Relaxed point defects in Ca4HfTiO8 (Pnnm)

Each is one defect in a periodic cell, named by the atoms that it adds and removes. Nearby atoms may have rearranged, and its site needn't be the most stable one. Unless it was free, the lattice is the bulk crystal's, which may come from another functional.

O in place of one Hf atom (Ca32Hf7O65Ti8, charge -2), loosely relaxed in r2SCAN:
112
Lattice="0 9.6908 -6.4074 0 -9.6908 -6.4074 -11.3639 0 -6.4074" pbc="T T T"
O -10.01 0.51 -17.266
Ti -11.357 0.005 -16.104
O -10.632 -1.827 -15.961
O -9.29 2.987 -16.025
O -6.944 -0.434 -14.483
O -4.416 0.409 -14.458
Ca -10.918 -6.71 -14.439
Ca -8.943 -1.685 -14.433
Ca -8.147 1.738 -14.437
Ca -10.948 3.077 -14.404
O -9.8 5.259 -14.384
O -9.792 -4.442 -14.341
O -10.075 0.46 -14.335
O -0.793 0.12 -13.161
O -9.242 -6.672 -12.818
Ti -8.626 -4.813 -12.802
O -7.812 -3.058 -12.825
O -10.597 -1.906 -12.802
O -4.948 -1.899 -12.829
Hf -5.687 -0.001 -12.819
O -6.454 1.882 -12.828
O -3.562 3.001 -12.819
O -9.22 3.089 -12.817
Ti -8.653 4.949 -12.807
O -10.502 7.641 -12.823
O -9.789 -4.419 -11.299
Ca -10.962 3.154 -11.255
O -9.799 5.286 -11.268
Ca -8.088 -7.938 -11.195
Ca -10.924 -6.809 -11.23
Ca -5.273 -6.564 -11.24
O -7.252 -5.283 -11.235
O -4.123 -4.396 -11.218
Ca -6.108 -3.117 -11.231
Ca -3.279 -1.786 -11.176
Ca -8.927 -1.726 -11.203
O -6.96 -0.436 -11.178
O -4.435 0.413 -11.199
O -10.054 0.462 -11.227
Ca -2.435 1.583 -11.177
Ca -8.121 1.776 -11.212
Ca -5.258 3.102 -11.235
O -7.231 4.427 -11.217
O -4.081 5.257 -11.247
Ca -6.1 6.59 -11.236
Ca -9.005 8.059 -11.231
O -1.448 -0.497 -10.705
Ti -11.139 0.113 -9.664
O -6.392 -7.898 -9.611
O -3.636 -6.74 -9.645
Hf -8.484 -4.846 -9.598
Hf -2.878 -4.847 -9.602
O -2.075 -3.016 -9.571
O -7.787 -2.934 -9.613
O -10.649 -1.779 -9.627
O -4.981 -1.806 -9.612
Ti -5.71 -0.016 -9.6
O -6.38 1.8 -9.634
O -0.742 1.851 -9.578
O -3.58 2.938 -9.623
O -9.293 3.01 -9.646
Hf -2.836 4.828 -9.614
Hf -8.477 4.862 -9.625
O -7.776 6.766 -9.62
O -4.961 7.885 -9.627
Ti -5.701 9.676 -9.625
O -9.894 0.544 -8.429
Ca -2.515 -7.926 -8.104
O -6.925 -0.419 -8.054
O -4.419 0.44 -8.067
Ca -5.307 -6.561 -7.999
O -7.229 -5.26 -8.032
O -4.115 -4.431 -7.985
Ca -6.107 -3.098 -8.001
Ca -0.392 -3.127 -7.992
Ca -3.227 -1.751 -8.031
Ca -8.992 -1.621 -7.984
Ca -2.423 1.693 -8.019
Ca -8.051 1.825 -8.04
Ca -5.245 3.12 -8.014
O -7.234 4.394 -8.024
O -4.115 5.29 -8.045
Ca -6.112 6.567 -8.011
Ca -0.361 6.662 -7.955
Ca -3.284 7.9 -8.023
O -1.574 -5.379 -7.95
O -1.358 -0.45 -7.877
O -1.566 4.421 -7.932
O -0.862 -8.058 -6.553
Ti -2.778 -4.908 -6.389
O -2.112 -3.104 -6.406
O -7.773 -3.043 -6.414
O -4.901 -1.885 -6.413
Hf -5.648 0.005 -6.413
Hf -0.046 -0.016 -6.426
O -6.414 1.89 -6.411
O -0.764 1.913 -6.398
O -3.563 3.059 -6.417
Ti -2.749 4.817 -6.399
O -2.16 6.663 -6.417
O -1.538 -5.354 -4.894
O -1.588 4.422 -4.887
Ca -0.395 -3.092 -4.804
Ca -3.217 -1.746 -4.809
O -6.928 -0.427 -4.779
O -1.29 -0.436 -4.779
O -4.402 0.431 -4.774
Ca -2.416 1.704 -4.812
Ca -0.417 6.785 -4.838
O -0.717 1.846 -3.252
O -2.065 -2.973 -3.202
O -1.298 -0.299 -1.681

O in place of one Hf atom (Ca32Hf7O65Ti8, charge -4), loosely relaxed in r2SCAN:
112
Lattice="0 9.6908 -6.4074 0 -9.6908 -6.4074 -11.3639 0 -6.4074" pbc="T T T"
O -9.957 0.493 -17.26
Ti -11.346 0.01 -16.161
O -10.62 -1.831 -15.97
O -9.26 2.999 -15.998
Ti -5.626 0.032 -15.921
Ca -10.941 -6.685 -14.364
Ca -8.929 -1.671 -14.435
O -6.949 -0.424 -14.441
O -4.476 0.448 -14.443
Ca -8.117 1.771 -14.416
Ca -10.941 3.091 -14.41
O -9.803 5.276 -14.371
O -9.78 -4.418 -14.317
O -10.013 0.474 -14.348
O -9.176 -6.649 -12.801
Ti -8.611 -4.805 -12.817
O -7.789 -3.043 -12.803
O -10.573 -1.898 -12.815
O -4.961 -1.894 -12.794
O -6.442 1.894 -12.797
O -9.209 3.102 -12.803
O -3.576 3.059 -12.805
Ti -8.677 4.969 -12.835
O -10.448 7.613 -12.796
Hf -5.728 -0.009 -12.746
O -9.769 -4.397 -11.285
Ca -8.087 -7.936 -11.177
Ca -10.934 -6.73 -11.241
Ca -5.234 -6.601 -11.203
O -7.211 -5.276 -11.195
O -4.131 -4.448 -11.209
Ca -6.081 -3.132 -11.206
Ca -8.932 -1.729 -11.194
Ca -3.244 -1.741 -11.195
O -7.001 -0.42 -11.19
O -4.431 0.427 -11.169
O -10.088 0.465 -11.223
Ca -2.341 1.609 -11.236
Ca -8.115 1.769 -11.188
Ca -10.941 3.14 -11.229
Ca -5.236 3.106 -11.21
O -7.197 4.419 -11.158
O -9.787 5.274 -11.245
O -4.115 5.251 -11.164
Ca -6.076 6.572 -11.213
Ca -8.975 8.057 -11.211
O -1.368 -0.49 -10.849
Ti -11.199 0.107 -9.662
O -6.392 -7.885 -9.595
O -3.563 -6.769 -9.579
Hf -8.461 -4.845 -9.606
Hf -2.892 -4.842 -9.585
O -2.088 -2.987 -9.596
O -7.772 -2.925 -9.597
O -10.659 -1.782 -9.626
O -4.967 -1.791 -9.607
O -6.381 1.803 -9.6
O -0.718 1.841 -9.571
O -3.565 2.91 -9.604
O -9.255 3.001 -9.619
Hf -2.876 4.831 -9.591
Hf -8.459 4.852 -9.622
O -7.766 6.763 -9.603
O -4.996 7.9 -9.605
Ti -5.632 0.019 -9.527
O -9.936 0.504 -8.413
O -4.155 -4.414 -8.053
O -4.41 0.43 -8.068
Ca -2.343 -8.08 -7.969
Ca -5.248 -6.571 -7.978
O -7.229 -5.261 -8.013
O -1.544 -5.236 -7.963
Ca -6.093 -3.095 -7.985
Ca -0.404 -3.078 -7.999
Ca -3.219 -1.774 -7.995
Ca -8.992 -1.622 -7.986
O -1.309 -0.458 -7.977
O -6.913 -0.423 -8.027
Ca -2.406 1.696 -8.017
Ca -8.077 1.787 -8.021
Ca -5.242 3.122 -7.983
O -7.23 4.413 -7.987
O -4.14 5.275 -8.01
Ca -6.12 6.571 -7.99
Ca -3.32 7.83 -8.005
O -1.574 4.391 -7.899
Ca -0.427 6.791 -7.916
O -1.541 9.114 -7.552
Hf -0.022 0 -6.479
O -0.865 -7.529 -6.398
Ti -2.621 -4.979 -6.365
O -7.75 -3.057 -6.399
O -2.128 -3.105 -6.385
O -4.883 -1.871 -6.381
O -6.401 1.898 -6.402
O -0.742 1.926 -6.406
O -3.552 3.004 -6.389
Ti -2.715 4.77 -6.366
O -2.178 6.595 -6.361
Hf -5.694 -0.009 -6.336
O -1.329 -0.448 -4.999
O -1.565 4.4 -4.865
O -1.525 -5.258 -4.817
Ca -0.405 -3.067 -4.795
O -6.97 -0.419 -4.82
Ca -0.4 6.765 -4.833
Ca -3.197 -1.724 -4.731
O -4.424 0.447 -4.727
Ca -2.388 1.664 -4.746
O -2.059 -3.027 -3.183
O -0.654 1.895 -3.236
O -1.759 -0.383 -2.63

O in place of one Hf atom (Ca32Hf7O65Ti8, charge -1, atomic moments summing to 0.8 μB), loosely relaxed in r2SCAN:
112
Lattice="0 9.6908 -6.4074 0 -9.6908 -6.4074 -11.3639 0 -6.4074" pbc="T T T"
O -9.992 0.491 -17.271
Ti -11.345 -0.001 -16.1
O -10.617 -1.837 -15.962
O -9.293 3.002 -16.01
Ca -10.917 -6.733 -14.452
O -6.945 -0.436 -14.484
O -4.412 0.404 -14.463
Ca -8.947 -1.687 -14.409
Ca -8.148 1.736 -14.434
Ca -10.963 3.081 -14.411
O -9.808 5.32 -14.359
O -9.797 -4.444 -14.347
O -10.079 0.458 -14.349
O -0.802 0.031 -13.141
O -9.255 -6.671 -12.821
Ti -8.625 -4.817 -12.799
O -7.809 -3.066 -12.825
O -10.6 -1.906 -12.801
O -4.956 -1.905 -12.823
Hf -5.687 -0.002 -12.816
O -6.451 1.885 -12.83
O -3.554 2.985 -12.816
O -9.234 3.105 -12.821
Ti -8.611 4.933 -12.807
O -10.516 7.76 -12.825
O -9.797 -4.421 -11.292
Ca -10.978 3.161 -11.255
O -4.085 5.246 -11.255
O -9.814 5.351 -11.306
Ca -8.087 -7.921 -11.2
Ca -10.924 -6.801 -11.218
Ca -5.274 -6.566 -11.235
O -7.261 -5.283 -11.23
O -4.109 -4.394 -11.229
Ca -6.104 -3.118 -11.224
Ca -3.286 -1.778 -11.18
Ca -8.926 -1.73 -11.228
O -6.961 -0.433 -11.182
O -4.435 0.414 -11.196
O -10.048 0.459 -11.233
Ca -2.432 1.576 -11.178
Ca -8.12 1.777 -11.219
Ca -5.26 3.098 -11.231
O -7.253 4.448 -11.244
Ca -6.094 6.596 -11.231
Ca -8.937 8.081 -11.161
O -1.427 -0.523 -10.713
Ti -11.129 0.109 -9.693
O -9.301 3.026 -9.667
O -6.397 -7.892 -9.608
O -3.633 -6.745 -9.644
Hf -2.877 -4.859 -9.592
Hf -8.497 -4.83 -9.6
O -2.077 -3.021 -9.56
O -7.783 -2.923 -9.62
O -10.641 -1.788 -9.624
O -4.98 -1.802 -9.609
Ti -5.699 -0.005 -9.601
O -6.387 1.808 -9.638
O -0.744 1.833 -9.584
O -3.582 2.932 -9.622
Hf -2.844 4.816 -9.612
Hf -8.497 4.88 -9.617
O -7.775 6.776 -9.616
O -4.962 7.887 -9.63
Ti -5.693 9.684 -9.614
O -9.889 0.531 -8.429
Ca -2.512 -7.937 -8.099
Ca -8.924 -1.599 -8.06
O -6.92 -0.413 -8.059
O -4.419 0.442 -8.067
Ca -5.309 -6.563 -8.004
O -7.245 -5.239 -8.008
O -4.118 -4.441 -7.98
Ca -6.103 -3.09 -8.005
Ca -0.388 -3.13 -7.978
Ca -3.233 -1.758 -8.023
Ca -2.424 1.696 -8.015
Ca -8.053 1.833 -8.041
Ca -5.248 3.123 -8.019
O -7.249 4.397 -8.033
O -4.108 5.298 -8.033
Ca -6.113 6.569 -8.017
Ca -0.407 6.631 -8.013
Ca -3.303 7.889 -8.013
O -1.571 -5.398 -7.949
O -1.368 -0.456 -7.883
O -1.562 4.434 -7.944
O -0.813 -8.19 -6.564
Ti -2.782 -4.916 -6.383
O -2.113 -3.117 -6.405
O -7.82 -2.988 -6.415
O -4.914 -1.882 -6.412
Hf -5.651 0.018 -6.407
Hf -0.056 -0.019 -6.442
O -6.414 1.903 -6.414
O -0.763 1.914 -6.399
O -3.558 3.073 -6.418
Ti -2.753 4.826 -6.389
O -2.121 6.674 -6.413
O -1.539 -5.366 -4.891
O -1.581 4.439 -4.875
Ca -0.396 -3.09 -4.813
Ca -3.22 -1.747 -4.813
O -6.926 -0.417 -4.774
O -1.281 -0.445 -4.774
O -4.398 0.433 -4.776
Ca -2.419 1.701 -4.82
Ca -0.457 6.762 -4.769
O -0.728 1.818 -3.251
O -2.066 -2.977 -3.204
O -1.279 -0.345 -1.639

O in place of one Hf atom (Ca32Hf7O65Ti8, charge -3, atomic moments summing to 0.9 μB), loosely relaxed in r2SCAN:
112
Lattice="0 9.6908 -6.4074 0 -9.6908 -6.4074 -11.3639 0 -6.4074" pbc="T T T"
O -9.964 0.489 -17.259
Ti -11.324 0.018 -16.13
O -10.625 -1.83 -15.961
O -9.265 2.985 -16.009
Ti -5.663 0.016 -15.908
O -6.943 -0.433 -14.481
O -4.461 0.437 -14.482
Ca -10.935 -6.688 -14.398
Ca -8.943 -1.683 -14.437
Ca -8.137 1.753 -14.428
Ca -10.948 3.078 -14.405
O -9.81 5.263 -14.39
O -9.79 -4.426 -14.332
O -10.052 0.461 -14.333
O -1.567 -0.311 -13.461
Ti -8.604 -4.818 -12.873
Ti -8.659 4.949 -12.89
O -9.2 -6.659 -12.811
O -7.794 -3.054 -12.818
O -10.588 -1.906 -12.812
O -4.959 -1.894 -12.815
O -6.444 1.892 -12.825
O -9.216 3.089 -12.808
O -10.473 7.617 -12.832
Hf -5.71 -0.001 -12.736
O -9.773 -4.416 -11.284
O -4.09 -4.434 -11.265
O -9.784 5.271 -11.26
O -4.059 5.262 -11.255
Ca -8.085 -7.946 -11.194
Ca -10.921 -6.735 -11.232
Ca -5.238 -6.603 -11.227
O -7.193 -5.286 -11.192
Ca -6.078 -3.135 -11.223
Ca -8.916 -1.744 -11.21
Ca -3.238 -1.728 -11.214
O -7.004 -0.423 -11.223
O -4.422 0.44 -11.206
O -10.055 0.464 -11.219
Ca -2.363 1.578 -11.221
Ca -8.103 1.772 -11.201
Ca -10.94 3.137 -11.231
Ca -5.225 3.085 -11.223
Ca -6.084 6.576 -11.229
Ca -8.987 8.041 -11.23
O -7.165 4.412 -11.147
O -1.382 -0.491 -10.769
Hf -8.472 -4.851 -9.652
Ti -11.13 0.097 -9.665
Hf -8.473 4.853 -9.669
O -6.395 -7.89 -9.611
O -3.596 -6.75 -9.612
O -2.089 -2.994 -9.604
O -7.77 -2.939 -9.611
O -10.625 -1.793 -9.632
O -4.968 -1.789 -9.637
O -6.377 1.8 -9.616
O -0.715 1.845 -9.573
O -3.564 2.93 -9.621
O -9.271 2.996 -9.628
O -7.772 6.76 -9.616
O -4.978 7.901 -9.629
Hf -2.871 -4.845 -9.537
Ti -5.651 0.01 -9.505
Hf -2.837 4.828 -9.543
O -9.912 0.507 -8.395
O -4.187 -4.396 -8.075
O -6.904 -0.427 -8.058
O -4.412 0.436 -8.09
O -4.167 5.291 -8.075
Ca -2.422 -7.954 -8.006
Ca -5.29 -6.548 -7.998
O -7.267 -5.26 -7.991
O -1.564 -5.293 -7.97
Ca -6.111 -3.081 -8.002
Ca -0.41 -3.11 -8.002
Ca -3.235 -1.763 -8.03
Ca -8.982 -1.631 -7.988
Ca -2.407 1.705 -8.02
Ca -8.064 1.804 -8.031
Ca -5.247 3.133 -8.006
O -7.259 4.407 -7.975
Ca -6.124 6.579 -8.011
Ca -0.385 6.689 -7.956
Ca -3.318 7.865 -8.007
O -1.361 -0.451 -7.891
O -1.563 4.408 -7.939
O -0.857 -7.651 -6.423
O -3.576 -6.632 -6.423
O -7.761 -3.059 -6.406
O -2.122 -3.079 -6.406
O -4.893 -1.879 -6.407
Hf -0.044 -0.019 -6.444
O -6.4 1.894 -6.419
O -0.749 1.913 -6.388
O -3.547 3.036 -6.418
O -2.157 6.62 -6.409
Ti -2.733 -4.904 -6.288
Hf -5.671 -0.003 -6.328
Ti -2.74 4.799 -6.295
O -1.528 -5.283 -4.862
O -1.562 4.401 -4.868
Ca -0.394 -3.072 -4.801
Ca -3.208 -1.726 -4.785
O -1.269 -0.453 -4.82
O -6.969 -0.428 -4.838
O -4.389 0.447 -4.782
Ca -2.396 1.684 -4.77
Ca -0.402 6.794 -4.845
O -2.073 -2.989 -3.205
O -0.688 1.832 -3.223
O -1.526 -0.454 -2.083

O in place of one Hf atom (Ca32Hf7O65Ti8, charge +1, atomic moments summing to 0.8 μB), loosely relaxed in r2SCAN:
112
Lattice="0 9.6908 -6.4074 0 -9.6908 -6.4074 -11.3639 0 -6.4074" pbc="T T T"
O -9.971 0.498 -17.318
O -10.61 -1.802 -16.001
Ti -11.169 0.086 -16.023
O -9.271 3.001 -15.99
O -6.94 -0.426 -14.47
Ca -10.923 -6.668 -14.436
O -9.794 -4.419 -14.363
Ca -8.92 -1.71 -14.42
O -4.34 0.356 -14.438
O -10.082 0.462 -14.415
Ca -8.114 1.747 -14.427
Ca -10.952 3.09 -14.398
O -9.805 5.327 -14.369
O -10.797 8.045 -12.904
O -9.248 -6.65 -12.82
Ti -8.592 -4.83 -12.839
O -7.806 -3.066 -12.828
O -10.59 -1.89 -12.828
O -4.977 -1.925 -12.82
Hf -5.672 -0.005 -12.843
O -6.427 1.89 -12.827
O -3.548 3.014 -12.803
O -9.242 3.104 -12.814
Ti -8.55 4.904 -12.836
O -9.789 -4.399 -11.269
O -4.079 -4.393 -11.258
Ca -8.906 -1.758 -11.251
O -10.029 0.456 -11.284
Ca -10.974 3.155 -11.256
O -7.27 4.467 -11.274
O -4.094 5.278 -11.27
O -9.828 5.369 -11.292
Ca -8.07 -7.886 -11.2
Ca -10.928 -6.628 -11.192
Ca -5.26 -6.585 -11.219
O -7.248 -5.292 -11.218
Ca -6.112 -3.141 -11.224
Ca -3.344 -1.846 -11.209
O -6.949 -0.427 -11.18
O -4.412 0.389 -11.182
Ca -8.099 1.778 -11.218
Ca -5.28 3.131 -11.231
Ca -6.115 6.618 -11.243
Ca -8.925 8.06 -11.182
Ca -2.474 1.66 -11.131
O -1.379 -0.574 -10.838
Ti -11.042 0.098 -9.754
O -9.311 3.022 -9.673
O -6.373 -7.889 -9.59
O -3.609 -6.74 -9.61
Hf -2.838 -4.868 -9.559
Hf -8.509 -4.819 -9.618
O -2.082 -2.977 -9.589
O -7.775 -2.922 -9.618
O -10.65 -1.786 -9.623
O -4.984 -1.813 -9.607
Ti -5.69 -0.005 -9.644
O -6.378 1.814 -9.64
O -0.721 1.812 -9.6
O -3.609 2.958 -9.613
Hf -2.838 4.824 -9.601
Hf -8.534 4.89 -9.646
O -7.785 6.775 -9.629
O -4.979 7.869 -9.631
O -9.862 0.498 -8.436
Ca -8.897 -1.624 -8.085
O -6.915 -0.417 -8.057
O -4.401 0.448 -8.059
Ca -0.423 6.493 -8.055
Ca -2.489 -7.938 -8.024
Ca -5.3 -6.541 -7.994
O -1.553 -5.346 -7.978
O -7.262 -5.22 -7.953
O -4.112 -4.425 -7.968
Ca -6.102 -3.075 -7.996
Ca -0.39 -3.109 -7.992
Ca -3.25 -1.741 -8.023
O -1.328 -0.449 -8.001
Ca -2.421 1.731 -8.012
Ca -8.053 1.826 -8.045
Ca -5.259 3.12 -8.005
O -7.274 4.4 -8.02
O -1.563 4.402 -7.981
O -4.093 5.312 -7.984
Ca -6.131 6.557 -8.021
Ca -3.352 7.806 -8.004
O -0.289 9.146 -6.612
Hf -0.095 -0.042 -6.457
O -0.883 -7.689 -6.381
Ti -2.828 -4.858 -6.359
O -2.115 -3.081 -6.419
O -7.884 -2.944 -6.42
O -4.919 -1.879 -6.41
Hf -5.648 0.021 -6.44
O -6.411 1.906 -6.409
O -0.759 1.89 -6.394
O -3.544 3.061 -6.402
Ti -2.817 4.821 -6.357
O -2.08 6.655 -6.411
O -1.56 -5.291 -4.856
Ca -0.407 -3.07 -4.83
Ca -3.242 -1.746 -4.806
O -1.267 -0.469 -4.826
O -6.924 -0.417 -4.76
O -4.404 0.434 -4.76
Ca -2.419 1.686 -4.785
O -1.57 4.424 -4.843
Ca -0.453 6.646 -4.757
O -2.076 -2.961 -3.197
Ti -5.689 -0.012 -3.246
O -0.748 1.692 -3.163
O -1.083 -0.657 -1.277

O in place of one Ti atom (Ca32Hf8O65Ti7, charge -2), loosely relaxed in r2SCAN:
112
Lattice="0 9.6908 -6.4074 0 -9.6908 -6.4074 -11.3639 0 -6.4074" pbc="T T T"
O -10.038 0.275 -17.618
O -10.71 -0.171 -16.357
O -10.515 -1.64 -16.143
O -9.285 2.939 -16.024
O -6.887 -0.446 -14.492
O -4.404 0.442 -14.473
Ca -10.968 -6.59 -14.397
O -9.805 -4.382 -14.368
Ca -8.898 -1.605 -14.397
Ca -8.076 1.802 -14.411
Ca -10.966 3.039 -14.404
O -9.774 5.279 -14.367
O -9.73 0.473 -13.832
Ti -8.566 -4.822 -12.968
Ti -8.508 4.844 -12.974
O -9.231 -6.633 -12.81
O -7.81 -3.048 -12.828
O -10.614 -1.924 -12.808
O -4.942 -1.894 -12.839
Hf -11.362 0.002 -12.809
Hf -5.717 -0.016 -12.798
O -6.435 1.884 -12.818
O -3.552 3.02 -12.818
O -9.229 3.13 -12.754
O -10.615 7.778 -12.831
O -1.652 -0.474 -11.672
Ca -8.843 7.86 -11.287
Ca -8.084 -7.92 -11.189
Ca -11.01 -6.564 -11.215
Ca -5.25 -6.584 -11.227
O -7.22 -5.301 -11.199
O -9.824 -4.401 -11.229
O -4.136 -4.398 -11.222
Ca -6.119 -3.118 -11.235
Ca -3.332 -1.818 -11.211
Ca -8.959 -1.745 -11.208
O -7.001 -0.461 -11.239
Ca -2.42 1.644 -11.186
Ca -8.174 1.69 -11.239
Ca -5.279 3.081 -11.222
Ca -10.98 3.161 -11.204
O -7.206 4.426 -11.213
O -4.07 5.233 -11.236
O -9.826 5.381 -11.164
Ca -6.02 6.539 -11.218
O -4.5 0.444 -11.129
O -10.095 0.418 -11.017
Hf -8.54 -4.854 -9.724
Hf -2.7 4.676 -9.652
Hf -8.507 4.854 -9.713
O -6.372 -7.888 -9.619
O -3.591 -6.73 -9.607
Hf -2.834 -4.839 -9.637
O -7.773 -2.977 -9.614
O -2.071 -2.932 -9.612
O -10.641 -1.843 -9.595
O -5.025 -1.799 -9.612
Ti -11.342 0.009 -9.636
Ti -5.67 0.028 -9.596
O -6.479 1.78 -9.616
O -0.987 2.378 -9.611
O -3.704 2.939 -9.602
O -9.289 2.984 -9.61
O -7.738 6.74 -9.605
O -4.932 7.888 -9.622
O -4.482 0.446 -8.091
Ca -2.426 -7.951 -8.012
Ca -5.245 -6.591 -7.996
O -7.263 -5.304 -7.962
O -1.572 -5.257 -7.974
O -4.135 -4.416 -7.981
Ca -6.091 -3.09 -8.015
Ca -0.459 -2.986 -7.988
Ca -8.956 -1.726 -8.039
Ca -3.283 -1.737 -8.019
O -6.99 -0.452 -8.003
O -10.104 0.424 -8.03
Ca -2.394 1.65 -8.018
Ca -8.154 1.715 -8.028
Ca -5.28 3.079 -7.995
O -4.091 5.234 -7.962
Ca -6.08 6.586 -8.015
Ca -0.414 6.567 -8.007
Ca -3.224 7.927 -8.013
O -7.276 4.42 -7.947
O -1.555 4.45 -7.871
O -1.477 -0.469 -7.644
Ti -2.858 4.837 -6.482
Hf -0.167 9.611 -6.471
O -0.718 -7.81 -6.407
Ti -2.84 -4.843 -6.425
O -7.755 -3.062 -6.43
O -2.155 -3.05 -6.423
O -4.921 -1.886 -6.397
Hf -5.722 -0.016 -6.387
O -6.455 1.883 -6.404
O -0.737 1.914 -6.358
O -3.559 3.018 -6.402
O -2.148 6.615 -6.416
O -1.551 -5.217 -4.961
Ca -0.421 -3.079 -4.822
Ca -3.208 -1.744 -4.796
O -6.962 -0.427 -4.78
O -4.406 0.433 -4.77
Ca -2.415 1.725 -4.79
O -1.56 4.432 -4.804
Ca -0.458 6.625 -4.847
O -1.248 -0.45 -4.654
O -2.084 -3.053 -3.198
Ti -5.619 0.014 -3.177
O -0.724 1.831 -3.182
O -1.298 -0.464 -1.718

O in place of one Ti atom (Ca32Hf8O65Ti7, charge -4), loosely relaxed in r2SCAN:
112
Lattice="0 9.6908 -6.4074 0 -9.6908 -6.4074 -11.3639 0 -6.4074" pbc="T T T"
Hf -11.36 -0.006 -19.191
O -9.829 0.407 -17.98
O -10.23 -2.718 -16.021
O -9.249 2.911 -16.004
O -6.89 -0.452 -14.497
Ca -10.959 -6.601 -14.386
Ca -8.92 -1.671 -14.407
O -4.371 0.418 -14.419
Ca -8.057 1.72 -14.424
O -9.793 5.253 -14.417
Ca -10.808 3.054 -14.306
O -9.841 -4.492 -14.18
O -9.829 0.417 -14.058
Ti -8.457 -4.894 -12.851
O -9.205 -6.659 -12.785
O -7.791 -3.027 -12.814
O -10.604 -1.935 -12.802
O -4.929 -1.91 -12.827
Hf -11.354 -0.024 -12.843
Hf -5.683 -0.026 -12.833
O -6.43 1.865 -12.804
O -9.136 3.023 -12.789
Ti -8.439 4.812 -12.766
O -10.609 7.766 -12.83
O -1.548 -0.469 -11.636
O -9.836 5.194 -11.445
Ca -2.518 1.598 -11.349
O -7.276 4.474 -11.273
Ca -8.085 -7.947 -11.202
Ca -10.949 -6.648 -11.214
Ca -5.248 -6.587 -11.24
O -7.228 -5.294 -11.235
O -9.812 -4.436 -11.177
O -4.154 -4.416 -11.21
Ca -6.112 -3.124 -11.222
Ca -3.282 -1.786 -11.202
Ca -8.946 -1.743 -11.205
O -6.979 -0.45 -11.186
Ca -8.151 1.747 -11.179
Ca -10.95 3.076 -11.226
Ca -5.307 3.124 -11.23
O -4.069 5.213 -11.235
Ca -6.045 6.565 -11.218
Ca -8.928 8.024 -11.224
O -10.09 0.449 -11.091
O -4.489 0.404 -11.149
O -0.874 1.675 -9.849
O -3.683 2.889 -9.657
O -6.335 -7.913 -9.618
O -3.594 -6.748 -9.627
Hf -8.559 -4.848 -9.606
Hf -2.852 -4.846 -9.612
O -7.761 -2.966 -9.608
O -2.066 -2.954 -9.616
O -10.621 -1.841 -9.618
O -5.016 -1.807 -9.607
Ti -11.352 -0.007 -9.614
Ti -5.716 -0.014 -9.626
O -6.449 1.791 -9.611
O -9.304 3.134 -9.606
Hf -2.67 4.641 -9.598
Hf -8.861 5.162 -9.608
O -7.609 6.724 -9.602
O -4.881 7.884 -9.611
O -1.075 3.071 -9.339
Ca -2.405 -7.971 -8.057
O -4.465 0.431 -8.079
O -10.091 0.453 -8.139
Ca -2.389 1.581 -8.055
Ca -5.26 -6.59 -8.012
O -7.215 -5.283 -7.974
O -1.578 -5.291 -8.007
O -4.147 -4.407 -8.02
Ca -6.11 -3.117 -7.997
Ca -0.413 -3.11 -7.984
Ca -3.272 -1.798 -8.019
Ca -8.943 -1.728 -8.016
O -6.973 -0.443 -8.027
Ca -8.155 1.782 -8.022
Ca -5.259 3.074 -8.013
O -4.077 5.19 -8.025
Ca -6.045 6.527 -7.997
Ca -0.394 6.602 -7.993
Ca -3.188 7.937 -8.016
O -7.292 4.435 -7.924
O -1.525 4.591 -7.757
O -1.52 -0.493 -7.613
O -0.752 -7.789 -6.456
O -3.602 -6.673 -6.446
Ti -2.837 -4.862 -6.377
O -2.162 -3.08 -6.412
O -7.785 -3.013 -6.402
O -4.912 -1.895 -6.401
Hf -5.671 -0.01 -6.425
O -6.434 1.872 -6.414
O -0.731 1.898 -6.41
O -3.553 3.005 -6.426
Ti -2.81 4.843 -6.432
O -2.196 6.653 -6.38
O -1.559 -5.27 -5.032
Ca -0.383 -3.136 -4.832
Ca -3.177 -1.757 -4.801
O -4.378 0.424 -4.79
Ca -2.405 1.724 -4.825
O -1.577 4.406 -4.829
Ca -0.413 6.581 -4.844
O -6.877 -0.461 -4.73
O -1.25 -0.45 -4.681
O -2.05 -3.088 -3.227
Ti -5.642 -0.029 -3.23
O -0.725 1.836 -3.217
O -1.246 -0.463 -1.745
